Relaxed crystal structures

Ti13Nb3As12 (R3), relaxed in r2SCAN:
{"group": "R3", "cell": {"a": 10.894, "c": 13.335}, "sites": [["Ti", "3a", 0, 0, 0.078], ["Ti", "3a", 0, 0, 0.3273], ["Ti", "3a", 0, 0, 0.5836], ["Ti", "3a", 0, 0, 0.8289], ["Nb", "9b", 0.1145, 0.7304, 0.3113], ["Ti", "9b", 0.1105, 0.7281, 0.8127], ["Ti", "9b", 0.6169, 0.7359, 0.5602], ["Ti", "9b", 0.6141, 0.7284, 0.059], ["As", "9b", 0.169, 0.9614, 0.2093], ["As", "9b", 0.1679, 0.9571, 0.7129], ["As", "9b", 0.8307, 0.5403, 0.2958], ["As", "9b", 0.8308, 0.5377, 0.7949]]}

Ti5AlBi3 (P63/mcm), relaxed in r2SCAN:
{"group": "P6_3/mcm", "cell": {"a": 8.428, "c": 5.608}, "sites": [["Ti", "4d", "1/3", "2/3", 0], ["Ti", "6g", 0.2687, 0, 0.25], ["Bi", "6g", 0.6146, 0, 0.25], ["Al", "2b", 0, 0, 0]]}

Ti13Nb2Al3Sb9 (P63/mcm), relaxed in r2SCAN:
{"group": "P6_3/mcm", "cell": {"a": 8.228, "c": 16.57}, "sites": [["Nb", "4d", "1/3", "2/3", 0], ["Ti", "8h", "1/3", "2/3", 0.1672], ["Ti", "12k", 0.2733, 0, 0.083], ["Ti", "6g", 0.7275, 0, 0.25], ["Sb", "12k", 0.6148, 0, 0.0845], ["Sb", "6g", 0.3854, 0, 0.25], ["Al", "2b", 0, 0, 0], ["Al", "4e", 0, 0, 0.1664]]}

Ti5AlSb3 (Cmcm), relaxed in r2SCAN:
{"group": "Cmcm", "cell": {"a": 14.544, "b": 8.143, "c": 5.622}, "sites": [["Ti", "8e", 0.3397, 0, 0], ["Ti", "4c", 0, 0.2895, 0.25], ["Ti", "8g", 0.1399, 0.8552, 0.25], ["Al", "4c", 0, 0.6085, 0.25], ["Sb", "8g", 0.1957, 0.1931, 0.25], ["Sb", "4a", 0, 0, 0]]}

Ti5AlSb3 (Pnma), relaxed in r2SCAN:
{"group": "Pnma", "cell": {"a": 7.084, "b": 13.461, "c": 7.097}, "sites": [["Ti", "4c", 0.1808, 0.25, -0.006], ["Ti", "8d", 0.0398, 0.1019, 0.305], ["Ti", "8d", 0.8668, 0.128, 0.8508], ["Al", "4c", 0.834, 0.25, 0.1597], ["Sb", "4c", 0.0587, 0.25, 0.6024], ["Sb", "8d", 0.2819, 0.9588, 0.461]]}

Ti5AlSn3 (Pnma), relaxed in r2SCAN:
{"group": "Pnma", "cell": {"a": 7.06, "b": 13.506, "c": 7.132}, "sites": [["Ti", "4c", 0.1645, 0.25, -0.0041], ["Ti", "8d", 0.0252, 0.1001, 0.3044], ["Ti", "8d", 0.8625, 0.1328, 0.8506], ["Al", "4c", 0.8213, 0.25, 0.1635], ["Sn", "4c", 0.0454, 0.25, 0.5959], ["Sn", "8d", 0.2904, 0.9601, 0.4561]]}
